Relaxed point defects in In4Sn3O12 (P-1)

Each is one defect in a periodic cell, named by the atoms that it adds and removes. Nearby atoms may have rearranged, and its site needn't be the most stable one. Unless it was free, the lattice is the bulk crystal's, which may come from another functional.

Na in place of one In atom (In23NaO72Sn18, charge -1, atomic moments summing to 0.9 μB), loosely relaxed in r2SCAN:
114
Lattice="-7.1883 6.1933 -0.009 2.0948 2.4185 -12.0969 -11.3367 -6.1997 -0.0059" pbc="T T T"
O -9.989 -2.868 -11.704
O -7.819 -1.316 -11.718
O -2.636 4.865 -11.66
O -11.002 3.344 -11.628
O -4.859 3.357 -11.632
O -8.832 4.894 -11.646
In -0.545 4.232 -11.504
In -12.886 4.252 -11.485
In -6.746 4.272 -11.475
Sn -10.91 1.318 -11.014
Sn -4.742 1.328 -10.98
Sn -5.773 7.526 -11.014
O -12.992 1.543 -10.936
O -6.83 1.574 -10.938
O -0.672 1.579 -10.936
O -10.613 -0.528 -10.212
O -4.424 -0.516 -10.158
O -5.469 5.681 -10.193
In -8.793 -1.786 -9.902
In -9.768 4.421 -9.853
In -3.617 4.425 -9.87
O -15.73 2.221 -9.771
O -9.585 2.201 -9.684
O -3.402 2.223 -9.674
O -6.424 -2.328 -9.472
O -1.243 3.863 -9.454
O -7.437 3.861 -9.436
Sn -13.84 1.832 -9.072
Sn -7.657 1.842 -9.051
Sn -1.464 1.859 -9.036
O -14.215 -0.15 -8.633
O -8.021 -0.151 -8.625
O 0.463 1.39 -8.552
O -9.015 6.065 -8.596
O -11.933 1.363 -8.535
O -5.744 1.38 -8.548
In -11.653 -0.78 -8.296
In -5.471 -0.769 -8.282
In -6.5 5.438 -8.267
O -9.819 -1.99 -8.02
O -10.797 4.203 -7.972
O -4.647 4.226 -7.969
O -14.584 2.068 -7.166
In -10.59 2.258 -7.182
In -4.401 2.284 -7.185
In -9.604 -3.894 -7.101
O -8.413 2.108 -7.142
O -2.237 2.141 -7.133
Sn -14.825 -0.66 -6.691
Sn -8.639 -0.695 -6.695
Sn -9.654 5.506 -6.681
O -12.817 -1.31 -6.604
O -6.592 -1.314 -6.595
O -10.467 0.178 -6.552
O -4.282 0.195 -6.554
O -7.654 4.849 -6.584
O -5.319 6.382 -6.501
O -11.156 -4.037 -5.606
O -8.741 -2.446 -5.635
O -12.146 2.224 -5.583
O -5.945 2.231 -5.595
O -9.802 3.719 -5.539
O -3.604 3.754 -5.54
Sn -6.802 -3.117 -5.44
Sn -7.776 3.079 -5.436
Sn -1.581 3.104 -5.414
O -14.216 0.318 -4.984
O -8.01 0.311 -4.994
O -1.847 0.259 -4.968
In -12.019 0.146 -4.937
In -5.841 0.142 -4.943
In -6.855 6.366 -4.874
O -5.651 -1.801 -4.151
O -6.63 4.39 -4.161
O -11.925 -1.769 -4.149
Na -9.918 -2.973 -3.829
In -10.988 3.191 -3.841
In -4.749 3.198 -3.843
O -10.674 1.052 -3.581
O -4.502 1.055 -3.613
O -7.386 -3.669 -3.517
O -2.237 2.521 -3.5
O -8.394 2.551 -3.516
O -16.948 0.865 -3.298
Sn -2.624 0.547 -3.074
Sn -8.758 0.577 -3.057
Sn -14.939 0.581 -3.049
O -15.139 -1.448 -2.687
O -10.054 4.733 -2.691
O -8.894 -1.381 -2.577
O -13.017 0.22 -2.401
O -0.74 0.155 -2.409
O -6.801 0.254 -2.445
In -12.848 -1.999 -2.279
In -6.725 -1.989 -2.277
In -7.649 4.164 -2.263
O -12.014 2.955 -1.924
O -5.783 2.95 -1.936
O -11.034 -3.267 -1.765
Sn -10.599 -5.205 -1.242
O -3.428 0.839 -1.183
O -9.593 0.93 -1.179
O -15.687 0.787 -1.1
Sn -11.673 1.121 -1.121
Sn -5.502 1.105 -1.111
In -9.644 -1.778 -0.654
In -15.837 -1.827 -0.643
In -3.534 -1.815 -0.637
O -13.764 -2.446 -0.468
O -11.548 -0.906 -0.464
O -8.628 3.767 -0.467
O -6.404 5.231 -0.503
O -7.572 -2.469 -0.418
O -5.414 -0.907 -0.445

Na in place of one In atom (In23NaO72Sn18, charge +1, atomic moments summing to 0.9 μB), loosely relaxed in r2SCAN:
114
Lattice="-7.1883 6.1933 -0.009 2.0948 2.4185 -12.0969 -11.3367 -6.1997 -0.0059" pbc="T T T"
O -10.016 -2.837 -11.718
O -7.795 -1.347 -11.715
O -2.694 4.907 -11.719
O -10.99 3.342 -11.612
O -4.869 3.359 -11.594
O -8.794 4.923 -11.648
In -12.89 4.234 -11.494
In -6.743 4.284 -11.466
In -0.586 4.258 -11.508
Sn -5.705 7.546 -11.103
Sn -10.95 1.302 -10.976
Sn -4.753 1.279 -11.038
O -6.827 1.424 -10.905
O -13.034 1.583 -10.949
O -0.574 1.564 -10.775
O -10.692 -0.593 -10.153
O -4.361 -0.536 -10.171
O -5.562 5.763 -10.096
In -8.813 -1.82 -9.974
In -9.705 4.396 -9.875
In -3.664 4.446 -9.915
O -15.774 2.246 -9.755
O -9.584 2.151 -9.684
O -3.549 2.117 -9.598
O -1.519 3.904 -9.553
O -6.406 -2.297 -9.454
O -7.451 3.735 -9.452
Sn -7.704 1.703 -9.069
Sn -1.619 1.915 -9.056
Sn -13.865 1.898 -9.046
O -8.286 -0.323 -8.596
O -14.217 -0.105 -8.629
O -11.914 1.424 -8.618
O -8.673 6.117 -8.524
In -11.924 -0.711 -8.359
O -5.881 1.235 -8.398
O 0.417 2.396 -8.359
O -10.481 -2.539 -8.262
In -5.377 -0.833 -8.276
In -6.503 5.223 -8.228
O -10.658 4.204 -7.995
O -4.603 4.153 -8.026
In -10.606 2.219 -7.18
In -4.422 2.234 -7.209
O -8.432 1.847 -7.081
O -14.408 2.106 -7.116
O -2.244 2.125 -7.13
Na -9.371 -3.975 -6.865
Sn -14.889 -0.667 -6.695
Sn -9.569 5.45 -6.655
O -12.884 -1.321 -6.603
O -6.572 -1.194 -6.563
Sn -8.559 -0.427 -6.57
O -10.528 0.034 -6.646
O -4.19 0.152 -6.562
O -7.669 4.634 -6.587
O -5.442 6.244 -6.621
O -8.738 -2.233 -5.584
O -12.097 2.231 -5.561
O -5.899 2.207 -5.57
O -3.626 3.736 -5.552
Sn -6.745 -3.029 -5.481
O -9.775 3.632 -5.543
O -11.156 -3.977 -5.446
Sn -7.77 2.956 -5.364
Sn -1.611 3.109 -5.422
In -12.041 0.157 -4.952
O -1.8 0.235 -4.966
O -14.236 0.283 -4.994
In -5.725 0.147 -4.937
O -7.92 0.469 -4.877
In -6.814 6.342 -4.919
O -11.838 -1.759 -4.16
O -6.617 4.38 -4.162
O -5.586 -1.791 -4.15
In -9.93 -2.951 -3.918
In -10.917 3.167 -3.814
In -4.731 3.209 -3.835
O -7.418 -3.61 -3.588
O -10.633 1.022 -3.611
O -4.503 1.035 -3.499
O -16.849 1.053 -3.52
O -2.274 2.555 -3.5
O -8.419 2.572 -3.414
Sn -14.918 0.594 -3.083
Sn -2.574 0.568 -3.057
Sn -8.754 0.581 -2.985
O -15.132 -1.424 -2.683
O -8.982 -1.438 -2.684
O -10.006 4.755 -2.675
O -12.991 0.235 -2.44
O -0.656 0.21 -2.441
In -12.815 -1.994 -2.26
In -6.644 -2.03 -2.285
O -6.847 0.169 -2.333
In -7.619 4.213 -2.269
O -10.962 -3.216 -1.978
O -5.798 2.947 -1.962
O -11.977 2.945 -1.916
Sn -10.607 -5.071 -1.225
O -15.702 0.857 -1.189
O -9.602 0.833 -1.12
O -3.389 0.779 -1.133
Sn -11.684 1.097 -1.096
Sn -5.482 1.11 -1.13
In -15.836 -1.803 -0.667
In -9.692 -1.842 -0.662
In -3.491 -1.771 -0.619
O -7.57 -2.461 -0.474
O -8.599 3.798 -0.452
O -6.378 5.301 -0.538
O -13.765 -2.447 -0.45
O -11.582 -0.933 -0.449
O -5.359 -0.888 -0.387

Na in place of one In atom (In23NaO72Sn18, charge +3, atomic moments summing to 0.9 μB), loosely relaxed in r2SCAN:
114
Lattice="-7.1883 6.1933 -0.009 2.0948 2.4185 -12.0969 -11.3367 -6.1997 -0.0059" pbc="T T T"
O -9.233 1.236 -11.947
O -9.753 -2.698 -11.718
O -2.644 4.794 -11.656
O -8.79 4.941 -11.684
O -10.911 3.234 -11.636
O -4.926 3.245 -11.527
In -0.481 4.187 -11.487
In -12.743 4.339 -11.514
In -6.709 4.323 -11.538
O -7.859 -0.486 -11.288
O -8.135 0.838 -11.124
Sn -5.673 7.542 -11.093
O -0.519 1.745 -10.978
Sn -4.572 1.289 -10.929
O -13.116 1.549 -10.949
Sn -11.073 1.301 -10.749
O -4.318 -0.611 -10.173
O -5.47 5.692 -10.225
O -10.623 -0.576 -10.094
In -9.708 4.394 -9.861
In -8.816 -1.817 -9.787
In -3.606 4.423 -9.848
O -15.809 2.2 -9.688
O -6.536 -2.298 -9.608
O -3.339 2.189 -9.576
O -9.669 2.216 -9.48
O -7.437 3.745 -9.542
O -1.245 3.868 -9.44
O -5.813 1.334 -9.111
Sn -13.9 1.828 -9.067
Sn -1.392 1.861 -9.029
Sn -7.763 1.842 -8.898
O -8.95 6.034 -8.652
O -14.217 -0.157 -8.584
O -11.949 1.379 -8.637
O -8.023 -0.142 -8.507
O 0.456 1.343 -8.469
In -5.524 -0.836 -8.343
In -6.514 5.405 -8.303
In -11.681 -0.819 -8.231
O -10.83 4.216 -7.969
O -4.684 4.21 -7.999
O -9.804 -2.02 -7.904
In -4.386 2.28 -7.313
In -10.621 2.281 -7.182
In -9.566 -3.963 -7.119
O -14.562 2.084 -7.144
O -8.441 2.127 -7.064
O -2.202 2.103 -7.133
O -4.359 0.241 -6.742
Sn -9.676 5.527 -6.739
O -6.634 -1.374 -6.61
O -12.822 -1.325 -6.554
Sn -14.823 -0.664 -6.64
Sn -8.67 -0.723 -6.618
O -7.653 4.863 -6.601
O -10.496 0.187 -6.541
O -5.306 6.368 -6.469
O -5.944 2.231 -5.726
O -12.118 2.216 -5.579
O -3.617 3.748 -5.562
O -11.108 -3.992 -5.489
O -8.758 -2.536 -5.535
O -9.792 3.777 -5.538
Sn -6.755 -3.127 -5.403
Sn -7.761 3.109 -5.428
Sn -1.616 3.075 -5.434
In -5.842 0.15 -5.04
O -1.892 0.328 -5.045
O -7.997 0.365 -5.025
In -11.989 0.139 -4.912
O -14.166 0.292 -4.909
In -6.873 6.322 -4.911
O -5.66 -1.766 -4.165
O -6.578 4.372 -4.177
O -11.839 -1.806 -4.131
In -10.991 3.243 -3.865
In -4.731 3.181 -3.866
In -9.962 -2.987 -3.831
O -4.571 1.019 -3.609
O -10.716 1.096 -3.489
O -14.493 2.495 -3.459
O -8.39 2.548 -3.52
O -2.328 2.539 -3.539
O -16.865 0.995 -3.418
Sn -2.656 0.538 -3.135
Sn -8.761 0.578 -3.089
O -8.795 -1.433 -3.022
Sn -14.881 0.575 -2.979
O -10.026 4.743 -2.703
O -15.148 -1.414 -2.613
O -0.715 0.141 -2.57
In -12.883 -2.123 -2.261
O -6.878 0.237 -2.31
In -7.618 4.149 -2.303
In -6.717 -1.954 -2.248
O -12.947 0.086 -2.212
O -11.029 -3.257 -1.949
O -5.756 2.934 -1.942
O -12.043 3.032 -1.925
Sn -10.662 -5.159 -1.408
O -3.355 0.896 -1.222
Sn -11.63 1.228 -1.159
Na -9.585 -1.698 -1.1
O -9.636 0.721 -1.123
O -15.802 1.109 -1.068
Sn -5.469 1.094 -1.116
In -3.456 -1.749 -0.652
In -15.848 -1.914 -0.618
O -6.383 5.272 -0.601
O -8.587 3.776 -0.507
O -13.714 -2.402 -0.365
O -5.295 -0.849 -0.386
O -7.585 -2.277 -0.299

Cr in place of one In atom (CrIn23O72Sn18, charge +3), loosely relaxed in r2SCAN:
114
Lattice="-7.1883 6.1933 -0.009 2.0948 2.4185 -12.0969 -11.3367 -6.1997 -0.0059" pbc="T T T"
O -9.813 -2.742 -11.718
O -7.798 -0.851 -11.745
O -10.943 3.212 -11.69
O -2.609 4.824 -11.665
O -8.828 4.934 -11.663
O -4.865 3.309 -11.587
In -0.499 4.18 -11.481
In -12.796 4.255 -11.517
In -6.709 4.33 -11.482
O -6.998 1.572 -11.214
Sn -5.69 7.546 -11.072
O -13.1 1.562 -10.952
O -0.554 1.731 -10.957
Sn -4.717 1.32 -10.94
Sn -11.045 1.288 -10.825
O -4.407 -0.585 -10.217
O -5.436 5.702 -10.205
O -10.6 -0.573 -10.138
In -8.773 -1.774 -9.873
In -9.738 4.42 -9.872
In -3.571 4.432 -9.846
O -15.792 2.227 -9.704
O -9.571 2.197 -9.716
O -3.343 2.209 -9.677
O -6.514 -2.306 -9.578
O -7.412 3.818 -9.477
O -1.247 3.877 -9.42
Sn -13.884 1.844 -9.059
Sn -7.696 1.834 -9.069
Sn -1.43 1.859 -9.036
O -5.716 1.383 -8.879
O -11.902 1.4 -8.666
O -7.98 -0.15 -8.638
O -14.184 -0.131 -8.558
O -9.011 6.054 -8.643
O 0.432 1.356 -8.467
In -5.523 -0.813 -8.332
In -6.482 5.423 -8.289
In -11.673 -0.805 -8.249
O -10.827 4.189 -8.014
O -4.639 4.219 -7.975
O -9.766 -1.988 -7.925
In -4.421 2.26 -7.279
In -10.61 2.273 -7.183
In -9.593 -3.929 -7.123
O -8.405 2.031 -7.138
O -2.243 2.106 -7.135
O -14.594 2.153 -7.14
Sn -8.671 -0.679 -6.671
O -4.359 0.191 -6.666
Sn -9.686 5.528 -6.74
O -6.674 -1.329 -6.597
Sn -14.834 -0.678 -6.636
O -10.501 0.198 -6.565
O -7.664 4.859 -6.617
O -12.819 -1.325 -6.534
O -5.308 6.384 -6.478
O -5.968 2.181 -5.671
O -12.147 2.21 -5.566
O -9.802 3.731 -5.591
O -11.116 -4.004 -5.49
Sn -7.767 3.104 -5.49
O -3.625 3.744 -5.527
Sn -6.795 -3.119 -5.386
O -8.807 -2.46 -5.444
Sn -1.623 3.055 -5.427
In -5.865 0.119 -4.983
O -1.897 0.301 -5.028
In -12.011 0.116 -4.927
O -8.063 0.177 -4.884
O -14.196 0.351 -4.921
In -6.885 6.312 -4.916
O -6.602 4.363 -4.187
O -11.794 -1.822 -4.121
O -5.665 -1.812 -4.141
In -10.959 3.191 -3.874
In -9.953 -3.042 -3.767
In -4.763 3.17 -3.844
O -4.589 1.004 -3.561
O -8.411 2.56 -3.576
O -10.697 1.008 -3.53
O -2.301 2.523 -3.519
O -7.503 -3.595 -3.418
O -16.904 0.962 -3.411
Sn -2.662 0.526 -3.11
Sn -14.914 0.576 -2.988
Sn -8.772 0.64 -3.014
O -10.045 4.719 -2.704
O -15.154 -1.442 -2.631
O -0.734 0.136 -2.533
O -6.925 0.13 -2.35
In -12.871 -2.078 -2.279
O -12.979 0.143 -2.319
In -7.658 4.145 -2.303
In -6.584 -2.024 -2.162
O -9.218 -1.488 -2.111
O -12.007 2.952 -1.955
O -11.014 -3.271 -1.911
O -5.815 2.896 -1.939
Sn -10.662 -5.184 -1.36
O -3.389 0.829 -1.19
O -9.584 1.036 -1.187
O -15.778 0.957 -1.096
Sn -5.499 1.068 -1.11
Sn -11.629 1.157 -1.142
In -15.851 -1.898 -0.625
In -3.471 -1.761 -0.624
O -6.391 5.255 -0.584
Cr -9.732 -1.804 -0.463
O -8.599 3.802 -0.475
O -13.685 -2.383 -0.387
O -7.648 -2.378 -0.38
O -11.237 -1.05 -0.399
O -5.381 -0.93 -0.449

Cr in place of one In atom (CrIn23O72Sn18, charge +1, atomic moments summing to 1.8 μB), loosely relaxed in r2SCAN:
114
Lattice="-7.1883 6.1933 -0.009 2.0948 2.4185 -12.0969 -11.3367 -6.1997 -0.0059" pbc="T T T"
O -10.033 -2.861 -11.741
O -7.814 -1.339 -11.655
O -11.023 3.344 -11.654
O -8.818 4.889 -11.66
O -4.859 3.354 -11.612
O -2.654 4.87 -11.646
In -6.756 4.241 -11.473
In -12.914 4.251 -11.478
In -0.562 4.261 -11.485
Sn -5.722 7.514 -11.124
Sn -10.923 1.315 -11.004
Sn -4.757 1.32 -10.959
O -13.005 1.541 -10.938
O -6.854 1.576 -10.924
O -0.587 1.515 -10.827
O -10.622 -0.544 -10.16
O -4.431 -0.532 -10.163
O -5.515 5.715 -10.163
In -8.794 -1.814 -9.863
In -9.757 4.438 -9.864
In -3.653 4.431 -9.857
O -15.76 2.206 -9.842
O -9.63 2.196 -9.646
O -3.423 2.222 -9.628
O -6.433 -2.357 -9.425
O -7.459 3.845 -9.427
O -1.265 3.882 -9.442
Sn -13.9 1.826 -9.083
Sn -7.681 1.819 -9.038
Sn -1.459 1.901 -9.016
O -8.1 -0.179 -8.594
O -14.253 -0.139 -8.603
O -8.907 6.1 -8.584
O -5.778 1.323 -8.53
O -12.02 1.364 -8.473
In -11.673 -0.78 -8.271
In -5.47 -0.816 -8.262
In -6.53 5.468 -8.28
O 0.493 1.563 -8.232
O -10.751 4.237 -7.978
O -9.814 -2.167 -7.903
O -4.69 4.24 -7.94
O -14.9 2.153 -7.211
In -10.583 2.264 -7.226
In -4.433 2.274 -7.199
Cr -9.663 -3.903 -7.075
O -8.417 2.102 -7.121
O -2.242 2.147 -7.121
Sn -8.653 -0.753 -6.681
Sn -14.869 -0.648 -6.683
Sn -9.639 5.536 -6.677
O -6.652 -1.418 -6.592
O -12.84 -1.305 -6.574
O -10.468 0.141 -6.59
O -7.628 4.874 -6.569
O -4.292 0.179 -6.545
O -5.327 6.514 -6.544
O -11.011 -3.919 -5.684
O -12.154 2.222 -5.651
O -8.843 -2.578 -5.588
O -5.941 2.205 -5.579
Sn -14.001 3 -5.451
O -9.777 3.764 -5.536
O -3.616 3.786 -5.531
Sn -7.756 3.095 -5.449
Sn -1.589 3.108 -5.441
In -12.001 0.15 -4.957
O -8.005 0.191 -4.974
O -14.199 0.427 -5.034
O -1.794 0.384 -5.009
In -5.83 0.117 -4.93
In -6.828 6.354 -4.927
O -11.768 -1.808 -4.178
O -5.635 -1.831 -4.16
O -6.59 4.402 -4.171
In -10.959 3.214 -3.856
In -9.894 -2.982 -3.8
In -4.744 3.182 -3.838
O -10.644 1.085 -3.653
O -4.474 1.037 -3.593
O -16.864 1.064 -3.556
O -7.43 -3.618 -3.488
O -8.337 2.535 -3.541
O -2.21 2.571 -3.52
Sn -14.935 0.583 -3.066
Sn -8.758 0.579 -3.074
Sn -2.577 0.579 -3.066
O -15.136 -1.43 -2.697
O -8.994 -1.42 -2.657
O -9.985 4.754 -2.7
O -12.979 0.216 -2.475
O -0.648 0.211 -2.47
O -6.824 0.2 -2.408
In -12.798 -1.993 -2.264
In -7.634 4.184 -2.297
In -6.631 -1.999 -2.238
O -10.965 -3.229 -1.93
O -5.771 2.936 -1.933
O -11.977 2.958 -1.932
Sn -10.642 -5.085 -1.16
O -3.407 0.808 -1.157
O -15.739 0.86 -1.182
O -9.596 0.883 -1.198
Sn -11.675 1.114 -1.116
Sn -5.499 1.096 -1.094
In -15.837 -1.833 -0.653
In -9.683 -1.827 -0.615
In -3.499 -1.793 -0.624
O -6.39 5.27 -0.561
O -13.759 -2.452 -0.465
O -11.57 -0.912 -0.46
O -8.605 3.756 -0.492
O -7.597 -2.431 -0.436
O -5.386 -0.911 -0.406

Cr in place of one In atom (CrIn23O72Sn18, atomic moments summing to 2.7 μB), loosely relaxed in r2SCAN:
114
Lattice="-7.1883 6.1933 -0.009 2.0948 2.4185 -12.0969 -11.3367 -6.1997 -0.0059" pbc="T T T"
O -10.041 -2.868 -11.739
O -7.821 -1.335 -11.653
O -8.82 4.88 -11.656
O -2.654 4.864 -11.651
O -11.023 3.344 -11.641
O -4.857 3.346 -11.627
In -6.749 4.243 -11.471
In -12.917 4.251 -11.479
In -0.565 4.253 -11.481
Sn -5.733 7.513 -11.089
Sn -10.925 1.31 -10.985
Sn -4.748 1.326 -10.962
O -12.999 1.544 -10.943
O -0.614 1.523 -10.865
O -6.849 1.581 -10.931
O -10.599 -0.55 -10.17
O -4.433 -0.524 -10.168
O -5.491 5.692 -10.191
O -15.7 2.213 -9.901
In -9.766 4.438 -9.859
In -3.64 4.427 -9.853
In -8.777 -1.822 -9.846
O -9.608 2.203 -9.654
O -3.399 2.231 -9.649
O -6.41 -2.348 -9.435
O -7.448 3.86 -9.423
O -1.248 3.875 -9.437
Sn -13.869 1.828 -9.07
Sn -7.667 1.832 -9.04
Sn -1.425 1.884 -8.997
O -14.232 -0.15 -8.624
O -8.053 -0.167 -8.588
O -8.972 6.088 -8.587
O -11.964 1.342 -8.521
O -5.756 1.35 -8.548
In -11.638 -0.802 -8.267
In -5.485 -0.802 -8.267
O 0.487 1.486 -8.334
In -6.519 5.503 -8.281
O -10.777 4.222 -7.975
O -9.787 -2.131 -7.909
O -4.691 4.264 -7.935
O -14.763 2.12 -7.233
In -10.572 2.254 -7.228
In -4.434 2.295 -7.198
O -8.405 2.117 -7.126
O -2.273 2.156 -7.119
Cr -9.65 -3.904 -7.012
Sn -8.648 -0.776 -6.683
Sn -14.864 -0.596 -6.692
Sn -9.657 5.528 -6.682
O -6.646 -1.416 -6.584
O -12.838 -1.28 -6.573
O -10.451 0.146 -6.573
O -4.308 0.182 -6.552
O -7.634 4.885 -6.573
O -5.323 6.526 -6.492
O -11.121 -3.925 -5.642
O -8.82 -2.605 -5.576
O -12.124 2.22 -5.644
O -5.943 2.213 -5.578
Sn -13.989 2.972 -5.468
Sn -7.755 3.111 -5.451
O -9.779 3.754 -5.539
O -3.626 3.825 -5.527
Sn -1.618 3.133 -5.439
In -11.993 0.155 -4.956
O -8.009 0.189 -4.976
O -1.837 0.335 -4.993
O -14.183 0.437 -5.015
In -5.837 0.112 -4.94
In -6.858 6.373 -4.921
O -11.793 -1.785 -4.154
O -5.629 -1.835 -4.162
O -6.603 4.412 -4.166
In -10.957 3.21 -3.854
In -9.928 -2.989 -3.819
In -4.747 3.191 -3.838
O -4.497 1.035 -3.59
O -10.65 1.082 -3.633
O -7.412 -3.623 -3.483
O -16.867 1.065 -3.548
O -8.342 2.535 -3.542
O -2.249 2.577 -3.52
Sn -14.941 0.588 -3.06
Sn -8.762 0.574 -3.076
Sn -2.594 0.58 -3.069
O -15.147 -1.424 -2.687
O -9.011 -1.429 -2.666
O -9.993 4.752 -2.694
O -0.662 0.221 -2.477
O -12.993 0.217 -2.446
O -6.835 0.193 -2.411
In -12.814 -1.994 -2.253
In -7.641 4.19 -2.289
In -6.633 -2.006 -2.245
O -10.979 -3.235 -1.93
O -5.778 2.934 -1.937
O -11.976 2.951 -1.928
Sn -10.655 -5.09 -1.151
O -3.414 0.818 -1.166
O -15.748 0.86 -1.174
O -9.594 0.877 -1.194
Sn -11.677 1.108 -1.105
Sn -5.502 1.094 -1.104
In -15.849 -1.83 -0.642
In -9.687 -1.831 -0.617
In -3.502 -1.803 -0.622
O -6.409 5.263 -0.573
O -13.767 -2.458 -0.459
O -11.573 -0.916 -0.45
O -8.61 3.749 -0.49
O -7.6 -2.433 -0.441
O -5.391 -0.918 -0.428

Cr in place of one In atom (CrIn23O72Sn18, charge +2, atomic moments summing to 0.9 μB), loosely relaxed in r2SCAN:
114
Lattice="-7.1883 6.1933 -0.009 2.0948 2.4185 -12.0969 -11.3367 -6.1997 -0.0059" pbc="T T T"
O -9.841 -2.754 -11.727
O -10.967 3.23 -11.691
O -2.616 4.821 -11.665
O -8.833 4.919 -11.65
O -7.815 -0.836 -11.649
O -4.865 3.328 -11.6
In -0.516 4.183 -11.481
In -12.825 4.254 -11.521
In -6.718 4.33 -11.479
O -6.969 1.582 -11.194
Sn -5.705 7.546 -11.071
Sn -4.771 1.33 -10.957
O -13.077 1.537 -10.954
O -0.58 1.714 -10.953
Sn -11.008 1.288 -10.891
O -10.614 -0.566 -10.154
O -4.443 -0.565 -10.236
O -5.444 5.704 -10.204
In -8.781 -1.768 -9.875
In -9.765 4.423 -9.876
In -3.586 4.429 -9.851
O -15.789 2.232 -9.72
O -9.591 2.199 -9.711
O -3.374 2.207 -9.682
O -6.502 -2.317 -9.568
O -7.412 3.825 -9.472
O -1.259 3.875 -9.421
Sn -13.876 1.838 -9.069
Sn -7.696 1.832 -9.108
Sn -1.453 1.856 -9.037
O -5.727 1.381 -8.823
O -7.99 -0.15 -8.636
O -14.195 -0.137 -8.566
O -11.916 1.389 -8.639
O -9.03 6.054 -8.636
O 0.415 1.356 -8.466
In -11.678 -0.796 -8.255
In -5.527 -0.802 -8.331
In -6.489 5.422 -8.286
O -10.836 4.198 -8.017
O -4.641 4.215 -7.971
O -9.779 -1.987 -7.941
In -4.423 2.257 -7.265
O -8.411 2.044 -7.156
O -14.602 2.152 -7.156
In -10.608 2.272 -7.197
In -9.599 -3.926 -7.13
O -2.244 2.114 -7.129
Sn -8.666 -0.68 -6.678
Sn -9.686 5.527 -6.724
O -6.663 -1.334 -6.603
Sn -14.832 -0.691 -6.643
O -10.495 0.193 -6.562
O -4.352 0.188 -6.644
O -7.666 4.861 -6.61
O -12.815 -1.336 -6.533
O -5.31 6.379 -6.49
O -5.971 2.187 -5.664
O -12.142 2.203 -5.576
O -9.808 3.736 -5.585
O -11.104 -3.996 -5.498
O -8.795 -2.461 -5.473
Sn -7.778 3.094 -5.492
O -3.616 3.737 -5.515
Sn -6.783 -3.12 -5.409
Sn -1.611 3.051 -5.403
In -5.857 0.12 -4.966
O -1.885 0.317 -5.02
In -12.012 0.112 -4.925
O -8.047 0.177 -4.901
O -14.198 0.345 -4.944
In -6.878 6.318 -4.913
O -5.645 -1.822 -4.151
O -6.618 4.364 -4.181
O -11.761 -1.821 -4.113
In -10.946 3.168 -3.859
In -9.892 -3.005 -3.751
In -4.772 3.185 -3.839
O -4.546 1.035 -3.6
O -8.409 2.53 -3.588
O -10.697 1 -3.537
O -2.234 2.54 -3.471
O -7.494 -3.605 -3.447
O -16.898 0.981 -3.435
Sn -2.647 0.542 -3.101
Sn -14.923 0.567 -3.005
Sn -8.773 0.583 -3.011
O -10.038 4.722 -2.705
O -15.185 -1.439 -2.636
O -0.718 0.138 -2.522
O -6.874 0.137 -2.386
O -13.006 0.168 -2.354
O -9.188 -1.41 -2.253
In -7.679 4.123 -2.307
In -12.762 -2.033 -2.228
In -6.592 -2.035 -2.19
O -10.895 -3.256 -1.852
O -12.002 2.929 -1.939
O -5.826 2.89 -1.934
Sn -10.656 -5.197 -1.341
O -3.409 0.81 -1.187
O -9.547 1.141 -1.223
O -15.786 0.947 -1.104
Sn -11.607 1.1 -1.139
Sn -5.509 1.062 -1.098
In -15.85 -1.903 -0.635
In -3.499 -1.79 -0.628
O -6.388 5.25 -0.568
Cr -9.7 -1.854 -0.499
O -11.284 -0.98 -0.539
O -8.609 3.821 -0.466
O -13.699 -2.413 -0.411
O -7.693 -2.417 -0.444
O -5.411 -0.949 -0.436
